Relaxed structures from a DFT study of these cases:
- an O vacancy with added H near the interface of amorphous Al2O3 on amorphous InGa3Zn2O8
- an O vacancy near the interface of amorphous Al2O3 on amorphous InGa3Zn2O8

They can include metastable forms and reference structures, such as a clean host or a free molecule. Learned potentials proposed many of the starting structures, and made any amorphous part.

A periodic cell (Al52Ga30In10O157Zn20, charge +2), relaxed in r2SCAN:
269
Lattice="11 0 0 0 11 0 0 0 25.3497" pbc="T T T"
Ga 8.279 3.936 0.226
O 7.853 9.384 0.195
O 0.278 9.902 0.282
In 2.478 3.885 0.403
O 5.478 7.13 0.368
Zn 7.49 0.32 0.642
Zn 3.583 0.696 0.705
Ga 5.506 5.239 0.91
Ga 9.572 9.112 0.923
O 8.876 5.531 1.045
Ga 3.422 7.318 0.957
O 3.649 5.447 1.134
O 5.84 3.256 1.167
O 1.518 7.726 1.163
In 10.955 6.202 1.256
O 8.976 2.902 1.599
O 3.001 2.319 1.682
Zn 10.914 2.879 1.722
O 3.28 10.119 1.741
O 0.357 1.004 1.765
Zn 1.437 9.683 1.906
O 8.991 10.576 2.11
O 6.272 0.397 2.174
O 0.738 4.493 2.339
O 9.858 7.815 2.33
Ga 6.069 2.148 2.592
O 6.005 5.595 2.715
Zn 8.257 6.459 2.694
O 3.967 7.82 2.71
O 7.197 8.076 2.889
Ga 10.297 0.376 3.165
Zn 8.686 3.785 3.252
Ga 5.628 7.345 3.366
Ga 3.874 9.922 3.45
In 7.306 10.058 3.44
Ga 2.843 2.048 3.47
O 0.394 9.842 3.621
O 4.673 2.603 3.827
Zn 4.785 4.638 3.843
O 0.943 6.756 3.844
O 7.32 2.525 3.889
Ga 10.693 8.089 3.979
Ga 1.277 4.855 4.076
O 2.888 0.382 4.16
Zn 2.791 7.173 4.221
O 10.063 1.876 4.271
O 8.709 5.356 4.263
O 5.448 9.765 4.385
O 1.781 3.001 4.586
O 3.131 5.275 4.624
O 8.684 10.705 4.906
O 2.992 8.916 4.999
Ga 8.36 1.581 5.149
O 5.253 7.255 5.181
Zn 1.634 10.339 5.152
Ga 5.52 2.537 5.523
O 5.946 4.338 5.558
O 10.074 8.049 5.683
O 0.555 4.772 5.831
Zn 10.734 2.968 5.863
O 6.674 1.188 5.98
Ga 4.627 8.857 5.968
In 7.849 5.078 6.202
O 8.771 2.951 6.43
Zn 4.842 5.865 6.389
In 2.466 3.892 6.528
O 4.103 2.474 6.717
Zn 10.822 6.389 6.668
In 9.213 9.642 6.712
O 0.719 10.276 6.798
O 4.593 10.461 6.985
Ga 6.373 10.878 7.226
O 0.983 2.537 7.445
O 7.178 9.25 7.351
O 9.219 5.821 7.495
O 3.671 5.117 7.707
O 6.342 6.057 7.652
O 1.344 7.107 7.663
Zn 1.516 0.694 7.804
O 4.275 8.106 7.789
O 9.038 0.372 7.953
Ga 0.947 8.817 7.987
Ga 4.502 1.942 8.426
In 8.152 2.27 8.419
O 6.202 1.174 8.594
O 10.168 9.045 8.639
Zn 2.987 6.717 8.728
Ga 3.914 9.835 8.668
In 6.194 7.852 8.816
O 3.208 0.743 8.872
Ga 5.504 4.85 8.935
O 7.184 4.022 9.053
O 2.161 9.466 9.172
Ga 0.425 2.795 9.253
Zn 8.875 5.158 9.257
O 9.703 3.283 9.501
O 4.553 3.308 9.647
O 0.384 0.892 9.659
Ga 9.751 10.9 9.689
O 1.689 4.017 9.807
O 4.812 6.311 9.913
O 5.343 9.711 9.936
O 7.8 7.366 10.021
Ga 9.525 7.971 10.032
O 10.18 6.307 10.335
Zn 6.517 0.401 10.416
O 8.37 1.011 10.414
Zn 2.081 0.117 10.461
Ga 3.134 3.355 10.815
O 2.308 6.962 10.833
O 9.785 9.514 11.109
In 0.83 5.448 11.203
O 2.498 1.79 11.524
In 9.116 2.591 11.664
Zn 7.714 6.272 11.684
Ga 4.198 6.408 11.71
O 2.812 9.979 11.801
O 5.45 1.019 11.872
O 10.964 3.612 11.924
Zn 4.678 10.213 11.963
O 8.196 4.507 12.129
O 3.453 4.678 12.059
Ga 2.145 8.348 12.131
O 5.93 6.789 12.339
O 10.374 1.152 12.699
Ga 1.222 1.539 12.78
Ga 9.757 9.073 12.94
O 8.354 7.867 13.008
O 3.478 7.504 13.139
O 0.518 8.282 13.103
Ga 6.12 1.82 13.357
O 7.914 2.179 13.438
O 0.704 5.613 13.357
Ga 6.567 8.072 13.479
O 5.879 9.794 13.506
Al 0.044 4.028 13.647
O 5.876 3.631 13.74
Al 7.756 4.016 13.778
Zn 4.052 4.187 13.789
O 1.215 0.074 13.976
O 1.292 2.852 14.062
Al 0.699 7.01 14.367
Ga 10.446 0.641 14.503
O 9.549 3.937 14.579
O 9.581 9.992 14.605
O 7.466 5.54 14.778
O 3.517 9.496 14.942
O 5.238 1.199 14.968
Al 3.749 7.582 15.007
Al 5.083 10.399 14.981
O 4.17 5.73 15.117
O 5.77 7.581 15.133
O 2.08 6.874 15.404
O 10.314 7.179 15.402
Al 2.076 10.452 15.386
O 3.278 3.448 15.549
Al 5.863 5.699 15.641
Al 1.571 2.555 15.842
Al 8.733 6.404 15.753
Al 2.563 5.162 15.936
O 10.704 1.813 15.959
O 2.444 1.025 16.072
Al 4.747 2.584 16.141
O 8.295 8.152 16.144
Al 9.984 8.87 16.059
O 0.694 9.558 16.139
O 0.886 4.269 16.172
Al 9.873 3.466 16.339
O 5.824 4.011 16.467
O 5.663 9.775 16.528
Al 6.625 8.229 16.69
O 8.099 2.674 16.869
O 8.984 5.041 16.9
O 4.044 7.687 17.097
O 6.716 6.303 17.171
Al 7.35 4.279 17.318
O 2.874 10.166 17.5
O 4.414 1.859 17.701
O 2.716 5.274 17.689
Al 4.351 9.314 17.667
Al 2.753 1.01 17.943
Al 7.943 1.334 17.914
O 1.639 2.515 17.856
Al 1.192 9.528 17.865
O 10.243 9.016 18.149
O 10.31 3.362 18.184
Al 1.24 4.311 18.221
Al 2.951 6.911 18.255
O 6.575 0.481 18.433
O 1.485 7.88 18.369
O 9.45 0.735 18.47
Al 0.028 1.759 18.517
O 0.143 5.667 18.537
O 6.852 8.49 18.453
O 0.943 0.153 18.587
Al 9.51 4.954 18.929
Al 7.281 6.791 18.881
O 7.592 4.545 19.049
Al 10.783 7.337 18.988
O 9.013 6.762 19.058
Al 5.153 1.408 19.292
O 4.671 9.398 19.395
Al 9.566 10.186 19.37
Al 6.438 9.86 19.623
O 3.407 0.825 19.708
O 3.617 6.738 19.884
O 1.886 4.243 20.058
O 6.105 6.281 20.087
O 6.083 2.716 20.177
O 0.5 1.859 20.258
O 8.089 10.138 20.257
Al 1.064 0.134 20.478
Al 6.272 4.518 20.471
O 2.094 9.67 20.527
O 5.694 0.296 20.69
O 9.869 4.667 20.667
O 0.192 7.409 20.716
Al 3.002 5.394 20.827
Al 3.807 10.29 20.764
O 10.531 10.281 20.796
Al 5.056 7.468 20.956
Al 1.344 3.009 21.218
O 6.358 8.709 21.238
O 4.445 4.474 21.346
Al 1.743 8.131 21.513
Al 6.686 1.611 21.566
Al 0.135 5.756 21.566
O 3.696 8.447 21.815
O 8.351 2.325 21.939
O 1.924 6.266 21.934
Al 7.705 9.618 21.918
O 7.259 4.811 21.998
Al 8.932 4.173 22.092
O 2.711 2.424 22.24
O 1.076 0.37 22.278
O 0.511 3.988 22.402
O 3.935 10.943 22.542
Al 4.194 3.285 22.623
Al 10.691 10.187 22.612
O 9.165 9.055 22.745
O 7.123 0.115 22.797
O 9.85 5.939 22.831
O 5.176 6.67 22.755
O 5.669 2.34 22.854
O 0.868 8.809 23.031
Al 2.515 0.829 23.067
Al 6.609 5.81 23.308
Al 4.259 8.047 23.441
Al 9.328 7.445 23.541
Al 5.433 10.909 23.517
Al 8.747 1.706 23.567
O 10.055 0.545 23.922
O 9.313 3.583 23.907
O 7.607 7.149 23.922
O 5.506 9.197 24.029
Al 0.075 3.998 24.075
O 4.092 3.51 24.381
O 2.946 7.997 24.582
O 2.144 0.579 24.73
O 6.617 4.643 24.706
Al 5.74 2.613 24.751
Al 1.105 8.388 24.775
O 7.56 1.975 24.871
O 5.184 0.878 24.967
O 0.937 5.205 24.997
O 10.315 7.71 24.991
Al 6.657 8.234 24.997
O 0.578 2.638 25.098
Al 0.446 0.771 25.268

A periodic cell (Al52Ga30In10O157Zn20, charge +1, net moment 1 μB), relaxed in r2SCAN:
269
Lattice="11 0 0 0 11 0 0 0 25.3497" pbc="T T T"
Ga 8.273 3.927 0.24
O 7.868 9.393 0.175
O 0.27 9.901 0.267
In 2.467 3.888 0.437
O 5.475 7.129 0.355
Zn 7.556 0.346 0.675
Zn 3.585 0.68 0.709
Ga 5.498 5.242 0.923
Ga 9.572 9.102 0.923
O 8.885 5.518 1.034
Ga 3.406 7.325 0.971
O 3.643 5.456 1.132
O 5.846 3.256 1.177
O 1.507 7.729 1.159
In 10.958 6.195 1.26
O 8.963 2.872 1.599
O 3.007 2.301 1.678
Zn 10.9 2.856 1.736
O 3.275 10.081 1.707
O 0.341 0.981 1.78
Zn 1.418 9.706 1.906
O 8.982 10.575 2.093
O 6.275 0.39 2.155
O 0.773 4.464 2.3
O 9.845 7.8 2.315
Ga 6.048 2.132 2.6
O 5.993 5.591 2.725
Zn 8.242 6.416 2.694
O 3.954 7.804 2.722
O 7.195 8.057 2.864
Ga 10.26 0.367 3.197
Zn 8.718 3.685 3.304
Ga 5.625 7.346 3.386
Ga 3.849 9.869 3.429
In 7.294 10.042 3.435
Ga 2.838 2.023 3.467
O 0.372 9.824 3.605
O 4.659 2.574 3.837
O 0.934 6.726 3.803
O 7.283 2.483 3.924
Zn 4.797 4.62 3.879
Ga 10.686 8.064 3.965
O 2.869 0.342 4.12
Ga 1.273 4.822 4.054
O 10.005 1.921 4.249
O 8.701 5.307 4.247
Zn 2.777 7.146 4.253
O 5.434 9.708 4.342
O 1.76 2.97 4.566
O 3.113 5.247 4.623
O 8.719 10.708 4.861
O 2.98 8.897 5.004
Zn 1.617 10.319 5.136
Ga 8.316 1.55 5.198
O 5.239 7.22 5.191
Ga 5.507 2.478 5.543
O 5.916 4.296 5.577
O 10.057 8.015 5.662
O 0.526 4.741 5.798
Zn 10.7 2.95 5.867
Ga 4.641 8.849 5.971
O 6.656 1.133 6.054
In 7.827 5.045 6.178
Zn 4.825 5.849 6.428
O 8.741 2.92 6.471
In 2.451 3.89 6.514
Zn 10.781 6.346 6.628
O 4.061 2.454 6.707
In 9.155 9.612 6.689
O 0.593 10.287 6.725
O 4.571 10.454 6.966
O 7.125 9.172 7.205
O 0.967 2.503 7.424
Ga 6.353 10.831 7.377
O 9.192 5.785 7.48
O 1.302 7.062 7.616
Zn 1.525 0.644 7.723
O 3.632 5.108 7.733
O 6.341 5.991 7.671
O 4.252 8.054 7.764
Ga 0.851 8.773 7.864
O 8.846 0.307 8.028
Ga 4.447 1.938 8.423
In 8.056 2.272 8.465
O 10.107 8.988 8.604
Ga 3.894 9.799 8.647
O 6.141 1.201 8.672
Zn 2.951 6.728 8.706
In 6.215 7.83 8.778
O 3.153 0.741 8.868
Ga 5.506 4.841 8.998
O 2.09 9.48 8.969
Ga 0.412 2.767 9.208
O 7.18 4.028 9.217
Zn 8.818 5.192 9.25
O 9.692 3.268 9.497
O 5.512 9.721 9.62
O 0.274 0.885 9.675
O 4.529 3.303 9.653
Ga 9.622 10.902 9.728
O 1.663 3.979 9.841
O 4.855 6.319 9.959
O 7.794 7.275 10.036
Ga 9.501 7.946 10.027
Zn 1.906 0.024 10.333
O 10.145 6.279 10.383
Zn 6.326 0.28 10.539
O 8.25 1.011 10.536
Ga 3.134 3.367 10.833
O 2.317 6.94 10.809
O 9.756 9.508 11.097
In 0.831 5.457 11.18
O 2.979 9.853 11.381
O 2.51 1.767 11.531
In 9.155 2.629 11.567
Ga 4.263 6.433 11.741
Zn 7.728 6.232 11.756
O 10.97 3.605 11.973
O 5.408 1.035 12.084
O 3.558 4.662 12.094
Ga 2.21 8.38 12.055
O 8.161 4.39 12.227
O 5.981 6.826 12.442
Zn 3.718 0.235 12.474
O 10.391 1.085 12.731
Ga 1.175 1.554 12.812
Ga 9.786 9.135 12.943
O 3.482 7.527 13.133
O 8.425 7.866 13.051
O 0.595 8.39 13.103
O 0.701 5.667 13.344
Ga 6.633 8.199 13.507
O 2.039 0.106 13.587
Ga 6.261 1.612 13.584
Al 0.071 4.083 13.675
O 8.092 1.954 13.823
Zn 4.246 4.148 13.782
O 6.233 9.958 13.797
O 6.039 3.458 13.861
Al 7.813 3.99 13.91
O 1.266 2.856 14.083
Al 0.755 7.082 14.339
Ga 9.665 1.026 14.448
O 9.569 3.994 14.607
O 9.585 10.126 14.592
O 7.485 5.54 14.843
Al 3.796 7.584 14.991
O 3.623 9.475 15.007
O 5.249 1.177 15.142
O 4.217 5.717 15.083
Al 5.191 10.367 15.125
O 5.798 7.611 15.177
Al 2.139 10.479 15.226
O 2.123 6.863 15.39
O 10.354 7.257 15.364
O 3.29 3.435 15.54
Al 5.88 5.773 15.69
Al 8.786 6.464 15.738
Al 1.544 2.545 15.84
O 10.562 1.861 15.903
Al 2.594 5.151 15.907
Al 10.015 8.964 16.009
O 0.771 9.592 16.02
O 2.336 0.99 16.087
O 8.334 8.196 16.146
Al 4.761 2.635 16.207
O 0.871 4.271 16.159
Al 9.919 3.55 16.381
O 5.809 4.079 16.539
Al 6.682 8.251 16.746
O 5.694 9.761 16.685
O 8.089 2.756 16.919
O 9.028 5.114 16.923
O 4.059 7.654 17.135
O 6.753 6.343 17.216
Al 7.364 4.372 17.341
O 2.922 10.18 17.565
O 4.368 1.897 17.741
O 2.723 5.261 17.668
Al 4.35 9.268 17.736
O 1.619 2.524 17.841
Al 1.22 9.567 17.773
Al 2.732 0.998 17.948
Al 7.939 1.425 17.981
O 10.271 9.081 18.081
O 10.328 3.399 18.213
Al 1.258 4.319 18.238
Al 2.93 6.898 18.252
O 1.488 7.917 18.315
O 6.577 0.537 18.454
O 9.449 0.787 18.494
Al 0.028 1.781 18.541
O 0.182 5.695 18.542
O 6.93 8.507 18.513
O 0.949 0.169 18.568
Al 9.543 5.002 18.95
Al 7.323 6.806 18.936
Al 10.823 7.377 18.972
O 7.618 4.624 19.076
O 9.062 6.809 19.089
Al 5.139 1.433 19.311
Al 9.58 10.212 19.353
O 4.703 9.351 19.462
Al 6.463 9.883 19.648
O 3.398 0.825 19.734
O 3.586 6.752 19.889
O 1.902 4.245 20.065
O 6.094 6.312 20.099
O 6.098 2.746 20.171
O 0.521 1.861 20.263
O 8.112 10.19 20.273
Al 1.096 0.13 20.466
Al 6.268 4.549 20.494
O 2.119 9.667 20.535
O 5.694 0.319 20.697
O 9.892 4.683 20.674
O 0.24 7.419 20.701
Al 3.008 5.406 20.846
Al 3.818 10.298 20.789
O 10.559 10.277 20.775
Al 5.057 7.521 20.948
Al 1.353 3.014 21.232
O 6.39 8.732 21.267
O 4.45 4.484 21.354
Al 1.77 8.139 21.526
Al 6.69 1.636 21.574
Al 0.149 5.775 21.576
O 3.705 8.455 21.843
O 8.356 2.344 21.934
Al 7.728 9.649 21.933
O 7.269 4.835 22.005
O 1.932 6.265 21.96
Al 8.946 4.201 22.103
O 1.095 0.374 22.266
O 2.719 2.435 22.252
O 0.511 3.991 22.41
Al 4.195 3.305 22.644
Al 10.71 10.195 22.602
O 3.947 10.955 22.552
O 9.186 9.066 22.741
O 7.129 0.139 22.803
O 9.844 5.96 22.813
O 5.183 6.677 22.754
O 5.677 2.373 22.854
O 0.88 8.816 23.028
Al 2.523 0.836 23.077
Al 6.61 5.82 23.325
Al 9.326 7.457 23.544
Al 4.273 8.037 23.467
Al 5.443 10.912 23.535
Al 8.75 1.719 23.562
O 10.061 0.555 23.902
O 9.316 3.593 23.905
O 7.611 7.159 23.93
O 5.51 9.204 24.043
Al 0.081 3.984 24.087
O 4.088 3.523 24.395
O 2.944 7.994 24.585
O 2.137 0.576 24.731
O 6.612 4.644 24.711
Al 5.738 2.625 24.761
Al 1.104 8.388 24.776
O 7.562 1.982 24.866
O 5.168 0.899 24.957
O 0.938 5.203 24.989
O 10.323 7.705 24.983
Al 6.663 8.241 25.013
O 0.568 2.625 25.108
Al 0.441 0.765 25.277

A periodic cell (Al52Ga30In10O157Zn20), relaxed in r2SCAN:
269
Lattice="11 0 0 0 11 0 0 0 25.3497" pbc="T T T"
O 7.869 9.401 0.203
Ga 8.329 3.956 0.288
O 0.283 9.936 0.288
In 2.506 3.917 0.441
O 5.577 7.213 0.625
Zn 7.53 0.335 0.68
Zn 3.592 0.685 0.684
Ga 9.584 9.12 0.932
Ga 5.531 5.261 0.962
Ga 3.456 7.375 0.974
O 3.678 5.496 1.118
O 8.961 5.519 1.121
O 5.813 3.223 1.201
O 1.536 7.761 1.166
In 0.011 6.23 1.264
O 8.989 2.866 1.626
O 3.007 2.298 1.668
Zn 10.929 2.888 1.715
O 3.296 10.088 1.698
O 0.358 1.012 1.778
Zn 1.438 9.716 1.913
O 8.987 10.577 2.135
O 6.286 0.367 2.192
O 0.825 4.475 2.285
O 9.87 7.821 2.314
Ga 6.051 2.115 2.62
O 6.005 5.548 2.78
Zn 8.308 6.404 2.781
O 3.946 7.814 2.757
O 7.263 8.019 3.03
Ga 10.284 0.395 3.183
Zn 8.734 3.654 3.337
Ga 5.636 7.324 3.356
Ga 3.862 9.852 3.422
Ga 2.843 2.022 3.454
In 7.315 10.025 3.487
O 0.383 9.849 3.601
O 0.93 6.723 3.787
O 7.289 2.462 3.942
O 4.658 2.564 3.855
Zn 4.802 4.609 3.93
Ga 10.697 8.088 3.965
O 2.887 0.34 4.103
Ga 1.268 4.812 4.053
O 9.998 1.906 4.274
O 8.698 5.246 4.323
Zn 2.769 7.132 4.279
O 5.433 9.697 4.355
O 1.764 2.96 4.554
O 3.104 5.229 4.657
O 8.708 10.688 4.946
O 2.956 8.897 4.994
Zn 1.632 10.35 5.128
Ga 8.3 1.516 5.219
O 5.191 7.186 5.166
Ga 5.472 2.447 5.57
O 5.897 4.256 5.631
O 10.002 8.005 5.619
O 0.499 4.726 5.773
Zn 10.657 2.963 5.906
O 6.616 1.094 6.043
Ga 4.61 8.808 5.953
In 7.799 4.966 6.252
O 8.732 2.813 6.537
In 2.433 3.895 6.508
Zn 4.795 5.872 6.458
Zn 10.731 6.356 6.598
O 4.02 2.433 6.717
O 0.586 10.243 6.686
In 9.179 9.617 6.786
O 4.506 10.409 6.937
O 7.113 9.182 7.203
Ga 6.27 10.793 7.347
O 0.963 2.538 7.422
O 1.428 6.99 7.375
O 9.239 5.627 7.509
Zn 1.423 0.619 7.734
O 6.33 5.984 7.673
O 4.238 7.998 7.745
Ga 0.913 8.67 7.745
O 3.648 5.064 7.772
O 8.975 0.193 8.275
O 10.162 8.549 8.344
Ga 4.397 1.909 8.435
O 6.087 1.152 8.643
In 8.059 2.129 8.555
Ga 3.841 9.755 8.625
O 3.126 0.682 8.833
Zn 2.873 6.667 8.752
In 6.184 7.826 8.758
O 2.056 9.398 8.93
Ga 5.456 4.804 8.975
O 7.126 3.949 9.092
Ga 0.394 2.751 9.218
Zn 8.796 5.034 9.27
O 0.378 0.867 9.497
O 9.669 3.174 9.592
O 5.449 9.69 9.596
O 4.479 3.264 9.672
O 1.599 3.967 9.912
Ga 9.485 7.868 9.873
O 4.85 6.293 9.979
O 7.745 7.345 9.997
Ga 9.706 0.101 10.14
Zn 1.908 10.996 10.317
Zn 6.238 0.231 10.525
O 9.949 6.182 10.483
O 8.074 1.055 10.582
O 2.068 6.866 10.674
Ga 3.088 3.343 10.874
O 9.828 9.384 10.942
In 0.663 5.361 11.266
O 2.958 9.788 11.325
O 2.44 1.752 11.546
Zn 7.906 6.293 11.713
In 9.091 2.533 11.779
Ga 4.463 6.382 11.791
Ga 2.201 8.264 11.913
O 10.391 0.773 11.957
O 5.28 0.923 12.085
O 3.651 4.649 12.078
O 10.897 3.525 12.163
O 8.135 4.402 12.223
Zn 3.556 0.213 12.491
O 6.125 6.845 12.472
Ga 0.939 1.425 12.71
Ga 9.907 9.119 12.805
O 3.538 7.496 13.005
O 8.533 7.851 12.966
O 0.631 8.296 13.019
O 0.648 5.603 13.365
O 1.89 0.004 13.507
Ga 6.192 1.686 13.452
O 8.02 1.587 13.571
Ga 6.814 8.18 13.583
Zn 4.272 4.17 13.785
O 6.11 3.502 13.876
Al 0.107 4.007 13.939
Al 7.811 4.182 13.922
O 6.594 10.005 14.032
O 1.066 2.533 14.119
Al 0.735 7.047 14.312
O 9.644 9.977 14.444
O 9.448 3.849 14.676
O 7.512 5.689 14.839
Ga 8.3 0.231 14.925
Al 3.823 7.618 14.895
O 3.687 9.537 14.884
O 4.258 5.767 15.044
O 5.252 1.217 15.056
Al 5.25 10.414 15.127
O 5.812 7.679 15.158
Al 2.142 10.521 15.162
O 2.162 6.916 15.291
O 3.329 3.463 15.413
O 10.379 7.241 15.402
O 0.896 4.347 15.737
Al 5.897 5.842 15.721
Al 2.57 5.157 15.8
Al 8.798 6.506 15.838
Al 1.45 2.508 15.869
O 2.401 1.015 16.047
Al 10.066 8.981 15.955
O 0.806 9.615 15.979
Al 4.788 2.69 16.119
O 8.354 8.249 16.147
O 10.759 1.965 16.419
Al 9.784 3.462 16.474
O 5.844 4.141 16.516
O 5.672 9.783 16.7
Al 6.703 8.303 16.764
O 8.103 2.775 17.008
O 8.992 5.125 16.968
O 4.04 7.677 17.091
O 6.749 6.439 17.217
Al 8.012 1.066 17.418
Al 7.351 4.329 17.431
O 2.961 10.235 17.546
O 2.635 5.277 17.565
O 4.469 1.957 17.653
Al 4.333 9.271 17.722
Al 1.239 9.652 17.724
O 1.76 2.664 17.805
Al 2.8 1.091 17.893
Al 2.853 6.91 18.143
O 10.299 9.139 18.065
Al 0.009 1.816 18.301
O 10.427 3.563 18.28
O 1.504 8.019 18.297
O 6.644 0.533 18.401
O 9.43 0.799 18.443
Al 1.272 4.345 18.377
O 1.007 0.236 18.522
O 6.928 8.548 18.532
O 0.243 5.807 18.558
Al 9.592 5.1 18.941
Al 7.331 6.821 18.958
Al 10.844 7.488 18.967
O 7.575 4.784 19.121
O 9.083 6.893 19.061
Al 5.276 1.536 19.205
Al 9.594 10.293 19.328
O 4.705 9.345 19.478
O 3.499 0.952 19.637
Al 6.528 10.003 19.583
O 3.538 6.784 19.767
O 0.56 1.933 20.142
O 1.932 4.311 20.111
O 6.048 6.429 20.133
O 6.102 2.839 20.189
O 8.147 10.2 20.284
Al 1.09 0.218 20.411
Al 6.241 4.653 20.548
O 5.711 0.388 20.635
Al 4.964 7.795 20.597
O 2.217 9.807 20.593
O 9.887 4.801 20.676
O 0.268 7.522 20.701
O 10.598 10.31 20.743
Al 3.889 10.54 20.709
Al 3.029 5.503 20.859
Al 1.35 3.025 21.216
O 6.342 8.804 21.277
O 4.462 4.578 21.372
Al 1.808 8.22 21.527
Al 6.702 1.708 21.568
Al 0.153 5.859 21.563
O 3.713 8.284 21.835
Al 7.718 9.668 21.919
O 8.377 2.395 21.965
O 7.294 4.893 22.04
O 1.911 6.308 21.964
Al 8.979 4.247 22.105
O 1.072 0.501 22.231
O 2.752 2.487 22.241
O 0.463 3.976 22.391
O 3.968 10.978 22.515
Al 10.724 10.257 22.571
Al 4.218 3.382 22.659
O 9.193 9.108 22.735
O 7.101 0.159 22.777
O 9.884 6.011 22.837
O 5.707 2.453 22.864
Al 2.533 0.875 23.044
O 0.917 8.909 23.032
O 5.104 6.454 23.265
Al 6.657 5.798 23.426
Al 4.284 7.947 23.453
Al 5.448 10.863 23.525
Al 8.774 1.77 23.587
Al 9.345 7.506 23.553
O 10.074 0.586 23.909
O 9.33 3.634 23.949
O 7.65 7.169 23.979
O 5.507 9.161 24.036
Al 0.106 4.006 24.082
O 4.105 3.505 24.422
O 2.969 8.059 24.604
O 2.15 0.581 24.698
Al 5.754 2.607 24.778
O 6.702 4.645 24.825
Al 1.137 8.444 24.777
O 5.189 0.871 24.942
O 7.578 1.969 24.89
O 0.97 5.218 24.988
O 10.356 7.747 24.983
Al 6.661 8.236 25.038
O 0.592 2.645 25.105
Al 0.46 0.788 25.266
